Relaxed point defects in Bi2W3Te2O16 (C2/c)

Each is one defect in a periodic cell, named by the atoms that it adds and removes. Nearby atoms may have rearranged, and its site needn't be the most stable one. Unless it was free, the lattice is the bulk crystal's, which may come from another functional.

Ge in place of one Te atom (Bi8GeO64Te7W12, charge -2), loosely relaxed in r2SCAN:
92
Lattice="-10.7284 2.7849 0.0212 0 -11.1396 0 3.4697 -2.7849 10.7069" pbc="T T T"
O -4.262 -4.944 0.099
O -4.263 0.635 0.114
O -6.708 -0.759 0.335
W -2.99 -6.384 0.396
O -6.729 -6.299 0.405
W -3.02 -0.822 0.358
O -8.687 -8.112 1.075
O -8.734 -2.434 1.087
O -1.898 -10.256 1.314
O -1.798 -7.481 1.311
O -1.916 -4.707 1.318
O -1.811 -1.913 1.305
Te -9.754 1.14 1.623
Bi -5.858 -4.561 1.689
Te -9.811 -4.463 1.676
Bi -5.865 0.956 1.71
O -4.063 -6.195 2.222
O -4.04 -0.615 2.243
O -8.157 -4.965 2.371
O -8.147 0.512 2.352
O 0.114 -3.232 2.541
O 0.125 -8.811 2.571
W -1.767 -3.532 2.646
W -1.788 -9.14 2.683
O -3.698 -8.825 2.796
O -3.71 -3.247 2.777
O -6.149 -7.796 3.041
O -6.16 -2.193 3.012
O 0.51 -11.764 3.105
O 0.456 -6.177 3.127
Bi -8.478 -7.378 3.683
Te -4.487 -7.274 3.711
Bi -8.463 -1.787 3.673
Te -4.487 -1.707 3.702
O -1.663 -10.314 3.993
O -1.797 -7.463 3.981
O -1.689 -4.694 3.994
O -1.801 -1.92 4.007
O -5.604 -5.209 4.32
O -5.598 0.356 4.347
O -7.645 -9.091 5.001
W -0.641 -6.368 4.953
O -7.618 -3.5 5.038
W -0.608 -0.845 4.978
O 0.63 -4.941 5.241
O 0.623 -10.513 5.253
O -7.881 -6.203 5.47
O -7.869 -0.66 5.481
O 0.348 -7.651 5.63
O 0.442 -2.137 5.58
W -6.639 -4.785 5.742
W -6.628 -10.321 5.755
O -1.554 -11.659 6.425
O -1.646 -5.929 6.391
O -5.547 -9.193 6.734
O -5.543 -6.405 6.714
O -5.479 -3.652 6.716
O -5.59 -0.856 6.73
Te -2.763 -3.874 7.032
Bi 1.197 -3.746 7.033
Ge -2.703 -9.367 7.104
Bi 1.083 -9.326 7.099
O -7.738 -4.943 7.574
O -7.772 0.654 7.558
O -1.094 -3.356 7.683
O -1.043 -8.803 7.841
O -3.543 -2.307 7.933
O -3.576 -7.847 8.016
W -5.398 -7.56 8.06
W -5.467 -2.024 8.053
O -7.374 -7.852 8.184
O -7.388 -2.316 8.174
O 0.881 -11.638 8.323
O 0.881 -6.188 8.351
O -3.214 -4.945 8.503
O -3.151 -10.446 8.648
Bi -1.405 -6.746 8.901
Te 2.544 -12.159 9.007
Bi -1.474 -12.055 9.029
Te 2.551 -6.671 9.036
O -5.417 -6.388 9.409
O -5.438 -3.636 9.427
O -5.339 -0.862 9.383
O -5.455 -9.206 9.463
O 1.43 -3.164 9.617
O 1.468 -8.724 9.652
W -4.219 -10.316 10.3
W -4.263 -4.792 10.338
O -0.527 -10.444 10.434
O -0.548 -4.88 10.427
O -3.054 -6.261 10.597
O -3.01 -11.837 10.662

Ge in place of one Te atom (Bi8GeO64Te7W12), loosely relaxed in r2SCAN:
92
Lattice="-10.7284 2.7849 0.0212 0 -11.1396 0 3.4697 -2.7849 10.7069" pbc="T T T"
O -4.247 -4.92 0.089
O -4.292 0.602 0.16
O -6.789 -0.731 0.297
W -3.012 -6.368 0.363
O -6.733 -6.295 0.361
W -2.984 -0.804 0.409
O -8.786 -2.492 0.979
O -8.744 -8.035 1.077
O -1.933 -10.23 1.264
O -1.811 -7.449 1.312
O -1.934 -4.677 1.354
O -1.798 -1.87 1.388
Te -9.838 -4.476 1.647
Bi -5.884 -4.553 1.7
Bi -5.929 0.933 1.751
Te -9.889 1.101 1.759
O -4.093 -6.184 2.19
O -4.074 -0.614 2.255
O -8.181 -4.967 2.36
O -8.226 0.536 2.389
O 0.091 -8.813 2.541
W -1.834 -9.075 2.608
O 0.07 -3.239 2.647
O -3.748 -8.802 2.746
W -1.849 -3.547 2.706
O -3.735 -3.225 2.813
O -6.203 -7.794 3.025
O -6.199 -2.23 2.978
O 0.423 -6.189 3.105
O 0.428 -11.774 3.262
Bi -8.494 -7.332 3.669
Te -4.534 -7.257 3.672
Bi -8.53 -1.827 3.651
Te -4.576 -1.677 3.723
O -1.734 -10.251 3.921
O -1.817 -7.477 4.004
O -1.753 -4.701 4.038
O -1.832 -1.84 4.119
O -5.63 -5.203 4.275
O -5.721 0.255 4.263
W -0.741 -11.769 5.01
O -7.714 -9.102 4.972
W -0.641 -6.396 4.962
O -7.634 -3.496 5.052
O 0.584 -10.405 5.25
O 0.579 -4.903 5.218
O -7.854 -6.223 5.465
O -8.008 -0.657 5.451
O 0.391 -7.633 5.644
W -6.728 -10.368 5.692
W -6.62 -4.765 5.72
O 0.123 -1.846 5.936
O -1.849 -10.982 6.372
O -1.622 -5.94 6.409
O -5.567 -9.296 6.606
O -5.515 -6.463 6.638
O -5.432 -3.67 6.658
O -5.616 -0.893 6.681
Te -2.743 -3.933 6.998
Bi 1.267 -9.342 7.108
Bi 1.165 -3.797 7.067
Ge -2.387 -9.553 7.417
O -3.482 -8.125 7.473
O -7.782 0.615 7.525
O -7.679 -4.949 7.579
O -0.88 -8.771 7.83
O -1.097 -3.478 7.755
W -5.332 -7.691 7.897
O -3.512 -2.337 7.89
W -5.425 -2.034 8.017
O -7.264 -7.909 8.118
O -7.357 -2.317 8.139
O 0.964 -11.608 8.408
O 0.951 -6.124 8.354
O -3.217 -4.995 8.465
O -3.078 -10.589 8.646
Te 2.622 -12.211 8.999
Te 2.628 -6.65 9.034
Bi -1.275 -6.536 8.988
Bi -1.399 -12.188 9.106
O -5.338 -9.296 9.321
O -5.152 -6.592 9.279
O -5.464 -3.715 9.329
O -5.298 -0.903 9.369
O 1.488 -8.702 9.66
O 1.439 -3.142 9.65
W -4.265 -4.81 10.284
W -4.236 -10.361 10.362
O -0.53 -10.439 10.396
O -0.487 -4.893 10.452
O -2.968 -6.197 10.607
O -2.991 -11.836 10.675

Ge in place of one Te atom (Bi8GeO64Te7W12, charge -1, atomic moments summing to 0.8 μB), loosely relaxed in r2SCAN:
92
Lattice="-10.7284 2.7849 0.0212 0 -11.1396 0 3.4697 -2.7849 10.7069" pbc="T T T"
O -4.264 -4.942 0.089
O -4.274 0.62 0.121
O -6.742 -0.738 0.313
W -3.007 -6.385 0.376
O -6.739 -6.294 0.363
W -3.015 -0.821 0.374
O -8.757 -2.444 1.043
O -8.722 -8.063 1.059
O -1.918 -10.263 1.315
O -1.817 -7.479 1.311
O -1.935 -4.702 1.34
O -1.819 -1.904 1.343
Bi -5.883 -4.568 1.682
Te -9.834 -4.467 1.663
Bi -5.894 0.952 1.712
Te -9.836 1.101 1.685
O -4.085 -6.197 2.202
O -4.073 -0.62 2.238
O -8.176 -4.966 2.356
O -8.19 0.524 2.363
O 0.104 -8.811 2.558
O 0.084 -3.24 2.586
W -1.81 -9.123 2.662
W -1.824 -3.543 2.674
O -3.722 -8.82 2.779
O -3.733 -3.239 2.796
O -6.173 -7.804 3.019
O -6.19 -2.208 3
O 0.435 -6.18 3.119
O 0.465 -11.765 3.157
Bi -8.488 -7.369 3.678
Te -4.515 -7.272 3.691
Bi -8.49 -1.796 3.661
Te -4.538 -1.689 3.71
O -1.696 -10.279 3.993
O -1.81 -7.466 3.997
O -1.725 -4.695 4.018
O -1.818 -1.894 4.065
O -5.631 -5.21 4.29
O -5.645 0.321 4.3
O -7.656 -9.085 5.002
W -0.641 -6.377 4.958
O -7.637 -3.499 5.04
W -0.663 -0.77 5.006
O 0.621 -10.471 5.238
O 0.606 -4.917 5.227
O -7.875 -6.216 5.464
O -7.918 -0.648 5.461
O 0.367 -7.64 5.635
W -6.65 -10.335 5.73
W -6.637 -4.773 5.726
O 0.34 -2.035 5.716
O -1.636 -11.393 6.431
O -1.634 -5.929 6.403
O -5.515 -9.227 6.67
O -5.53 -6.425 6.678
O -5.464 -3.66 6.678
O -5.591 -0.87 6.694
Te -2.754 -3.9 7.005
Bi 1.185 -3.761 7.03
Bi 1.174 -9.343 7.075
Ge -2.589 -9.435 7.271
O -7.748 0.632 7.547
O -7.716 -4.948 7.57
O -1.097 -3.385 7.69
O -0.989 -8.816 7.804
O -3.529 -7.913 7.887
O -3.539 -2.327 7.905
W -5.378 -7.598 8
W -5.45 -2.026 8.026
O -7.335 -7.881 8.137
O -7.373 -2.32 8.147
O 0.92 -11.647 8.338
O 0.903 -6.16 8.34
O -3.204 -4.961 8.487
O -3.128 -10.523 8.605
Bi -1.375 -6.643 8.943
Te 2.583 -12.184 8.998
Bi -1.435 -12.114 9.029
Te 2.572 -6.659 9.023
O -5.423 -9.244 9.394
O -5.332 -6.454 9.361
O -5.448 -3.668 9.378
O -5.327 -0.878 9.367
O 1.44 -3.162 9.639
O 1.472 -8.717 9.654
W -4.244 -10.339 10.324
W -4.27 -4.789 10.315
O -0.532 -10.449 10.402
O -0.53 -4.89 10.419
O -3.004 -11.822 10.646
O -3.023 -6.233 10.592

Ge in place of one Te atom (Bi8GeO64Te7W12), loosely relaxed in HSE06:
92
Lattice="-10.7284 2.7849 0.0212 0 -11.1396 0 3.4697 -2.7849 10.7069" pbc="T T T"
O -4.258 -4.921 0.085
O -4.308 0.597 0.163
O -6.8 -0.748 0.301
W -3.012 -6.359 0.369
O -6.739 -6.305 0.361
W -2.988 -0.797 0.415
O -8.786 -2.516 0.948
O -8.741 -8.047 1.05
O -1.959 -10.213 1.273
O -1.82 -7.432 1.317
O -1.955 -4.661 1.358
O -1.807 -1.855 1.394
Bi -5.916 -4.581 1.67
Te -9.847 -4.469 1.658
Bi -5.964 0.898 1.727
Te -9.907 1.113 1.774
O -4.104 -6.185 2.177
O -4.09 -0.617 2.248
O -8.187 -4.965 2.336
O -8.244 0.549 2.37
O 0.077 -8.8 2.519
W -1.834 -9.063 2.606
O 0.051 -3.224 2.631
W -1.855 -3.536 2.701
O -3.735 -8.783 2.764
O -3.723 -3.208 2.838
O -6.197 -2.23 2.999
O -6.194 -7.79 3.054
O 0.434 -6.19 3.121
O 0.43 -11.774 3.28
Bi -8.461 -7.358 3.704
Te -4.525 -7.249 3.662
Bi -8.505 -1.853 3.681
Te -4.576 -1.669 3.717
O -1.709 -10.231 3.914
O -1.811 -7.457 3.997
O -1.737 -4.681 4.033
O -1.827 -1.814 4.115
O -5.625 -5.213 4.297
O -5.73 0.24 4.278
W -0.743 -11.759 5.002
O -7.709 -9.115 4.974
W -0.646 -6.386 4.958
O -7.626 -3.505 5.05
O 0.589 -4.904 5.225
O 0.593 -10.405 5.26
O -8.024 -0.656 5.448
O -7.863 -6.217 5.46
W -6.73 -10.379 5.697
O 0.378 -7.62 5.65
W -6.618 -4.773 5.722
O 0.108 -1.828 5.937
O -1.864 -10.967 6.341
O -1.634 -5.932 6.386
O -5.589 -9.313 6.614
O -5.526 -6.483 6.644
O -5.436 -3.688 6.661
O -5.628 -0.909 6.685
Te -2.752 -3.944 7.003
Bi 1.133 -3.773 7.043
Bi 1.236 -9.314 7.087
Ge -2.379 -9.549 7.416
O -3.5 -8.158 7.445
O -7.791 0.615 7.513
O -7.686 -4.945 7.565
O -1.101 -3.491 7.723
O -0.888 -8.762 7.83
W -5.323 -7.709 7.892
O -3.52 -2.356 7.861
W -5.417 -2.046 8.012
O -7.244 -7.924 8.134
O -7.335 -2.327 8.16
O 0.979 -11.607 8.425
O 0.966 -6.124 8.379
O -3.202 -4.996 8.476
O -3.049 -10.575 8.66
Te 2.637 -12.212 8.984
Te 2.645 -6.653 9.021
Bi -1.247 -6.512 9.016
Bi -1.37 -12.156 9.142
O -5.33 -9.317 9.317
O -5.116 -6.619 9.267
O -5.451 -3.737 9.321
O -5.261 -0.925 9.359
O 1.484 -8.687 9.68
O 1.433 -3.133 9.676
W -4.263 -4.823 10.276
W -4.233 -10.369 10.356
O -0.523 -10.429 10.4
O -0.483 -4.882 10.454
O -2.952 -6.196 10.61
O -2.974 -11.834 10.685

Ge in place of one Te atom (Bi8GeO64Te7W12, charge -1, atomic moments summing to 0.7 μB), loosely relaxed in HSE06:
92
Lattice="-10.7284 2.7849 0.0212 0 -11.1396 0 3.4697 -2.7849 10.7069" pbc="T T T"
O -4.275 -4.933 0.09
O -4.277 0.635 0.118
O -6.733 -0.746 0.327
W -2.998 -6.372 0.381
O -6.745 -6.313 0.39
W -3.008 -0.802 0.372
O -8.738 -2.452 1.043
O -8.719 -8.094 1.057
O -1.931 -10.244 1.324
O -1.825 -7.462 1.31
O -1.947 -4.685 1.332
O -1.827 -1.892 1.314
Bi -5.899 -4.585 1.669
Te -9.83 -4.452 1.682
Bi -5.903 0.941 1.698
Te -9.809 1.123 1.672
O -4.09 -6.2 2.189
O -4.065 -0.623 2.215
O -8.171 -4.958 2.334
O -8.173 0.546 2.34
O 0.101 -8.795 2.535
O 0.088 -3.224 2.539
W -1.794 -9.117 2.672
W -1.793 -3.531 2.663
O -3.695 -8.807 2.805
O -3.708 -3.235 2.8
O -6.157 -2.204 3.033
O 0.488 -11.765 3.145
O -6.15 -7.807 3.054
O 0.461 -6.184 3.145
Bi -8.452 -7.414 3.725
Te -4.49 -7.266 3.681
Bi -8.44 -1.818 3.7
Te -4.489 -1.696 3.687
O -1.664 -10.273 3.988
O -1.79 -7.453 3.991
O -1.681 -4.682 3.997
O -1.807 -1.892 4.014
O -5.625 -5.225 4.329
O -5.616 0.337 4.345
O -7.632 -9.087 5.033
W -0.634 -6.369 4.958
O -7.621 -3.502 5.042
W -0.647 -0.799 4.987
O 0.639 -4.933 5.239
O 0.632 -10.5 5.254
O -7.896 -6.205 5.469
O -7.9 -0.645 5.467
O 0.37 -2.079 5.647
O 0.353 -7.637 5.65
W -6.637 -4.778 5.739
W -6.623 -10.338 5.751
O -1.625 -11.513 6.39
O -1.638 -5.909 6.372
O -5.504 -9.239 6.708
O -5.57 -6.437 6.705
O -5.475 -3.676 6.7
O -5.6 -0.883 6.716
Bi 1.134 -9.317 7.049
Te -2.765 -3.894 7.029
Bi 1.172 -3.724 6.999
Ge -2.642 -9.363 7.334
O -7.733 -4.943 7.562
O -7.75 0.631 7.551
O -1.102 -3.376 7.663
O -1.014 -8.808 7.792
O -3.563 -7.885 7.919
O -3.552 -2.336 7.902
W -5.423 -7.592 8.03
W -5.454 -2.033 8.042
O -7.338 -7.903 8.179
O -7.356 -2.336 8.186
O 0.911 -11.673 8.352
O 0.915 -6.163 8.388
O -3.191 -4.95 8.511
O -3.134 -10.505 8.63
Te 2.561 -12.214 9.006
Te 2.582 -6.678 9.029
Bi -1.332 -6.588 8.993
Bi -1.418 -12.086 9.054
O -5.417 -9.245 9.427
O -5.341 -6.447 9.377
O -5.43 -3.673 9.397
O -5.31 -0.887 9.372
O 1.47 -8.695 9.666
O 1.442 -3.123 9.651
W -4.247 -10.342 10.339
W -4.261 -4.787 10.328
O -0.524 -10.423 10.395
O -0.529 -4.856 10.404
O -3.01 -6.233 10.601
O -2.992 -11.82 10.656

Ge in place of one Te atom (Bi8GeO64Te7W12, charge -2), relaxed in HSE06:
92
Lattice="-10.7284 2.7849 0.0212 0 -11.1396 0 3.4697 -2.7849 10.7069" pbc="T T T"
O -4.28 -4.952 0.087
O -4.279 0.632 0.111
O -6.715 -0.773 0.336
W -2.989 -6.378 0.398
O -6.742 -6.315 0.417
W -3.024 -0.819 0.355
O -8.69 -8.137 1.054
O -8.73 -2.452 1.068
O -1.92 -10.238 1.322
O -1.807 -7.466 1.313
O -1.942 -4.692 1.32
O -1.824 -1.9 1.303
Te -9.763 1.154 1.632
Bi -5.889 -4.584 1.657
Te -9.819 -4.454 1.685
Bi -5.893 0.923 1.684
O -4.072 -6.198 2.206
O -4.049 -0.619 2.226
O -8.163 -4.959 2.347
O -8.156 0.522 2.325
O 0.113 -8.795 2.548
O 0.097 -3.214 2.511
W -1.766 -3.521 2.641
W -1.785 -9.131 2.681
O -3.683 -8.809 2.818
O -3.698 -3.236 2.793
O -6.147 -2.189 3.039
O 0.519 -11.761 3.119
O -6.137 -7.79 3.073
O 0.467 -6.18 3.14
Bi -8.445 -7.403 3.724
Te -4.473 -7.264 3.698
Bi -8.431 -1.812 3.704
Te -4.47 -1.701 3.688
O -1.643 -10.294 3.99
O -1.788 -7.447 3.977
O -1.666 -4.675 3.984
O -1.793 -1.901 3.995
O -5.6 -5.218 4.345
O -5.591 0.347 4.375
W -0.638 -6.359 4.947
O -7.634 -9.096 5.011
O -7.608 -3.504 5.04
W -0.609 -0.836 4.972
O 0.646 -4.943 5.244
O 0.634 -10.511 5.262
O -7.889 -6.197 5.464
O -7.882 -0.654 5.477
O 0.339 -7.642 5.635
O 0.435 -2.127 5.578
W -6.637 -4.79 5.746
W -6.624 -10.328 5.762
O -1.553 -11.642 6.403
O -1.649 -5.919 6.364
O -5.553 -9.208 6.743
O -5.561 -6.421 6.719
O -5.486 -3.667 6.722
O -5.611 -0.874 6.736
Te -2.775 -3.883 7.042
Bi 1.169 -3.718 7.003
Ge -2.709 -9.369 7.102
Bi 1.057 -9.304 7.08
O -7.779 0.654 7.546
O -7.743 -4.939 7.564
O -1.105 -3.361 7.646
O -1.046 -8.791 7.83
O -3.558 -2.323 7.91
O -3.595 -7.856 8.01
W -5.408 -7.565 8.063
W -5.468 -2.036 8.053
O -7.361 -7.871 8.209
O -7.375 -2.332 8.201
O 0.889 -11.643 8.34
O 0.886 -6.201 8.38
O -3.204 -4.946 8.512
O -3.14 -10.441 8.669
Bi -1.376 -6.734 8.916
Te 2.547 -12.173 8.998
Te 2.561 -6.683 9.028
Bi -1.457 -12.034 9.058
O -5.403 -6.399 9.407
O -5.428 -3.653 9.425
O -5.315 -0.879 9.374
O -5.446 -9.222 9.468
O 1.424 -3.146 9.633
O 1.465 -8.712 9.67
W -4.223 -10.323 10.304
W -4.264 -4.801 10.334
O -0.521 -10.434 10.43
O -0.542 -4.871 10.415
O -3.042 -6.267 10.591
O -2.995 -11.839 10.667
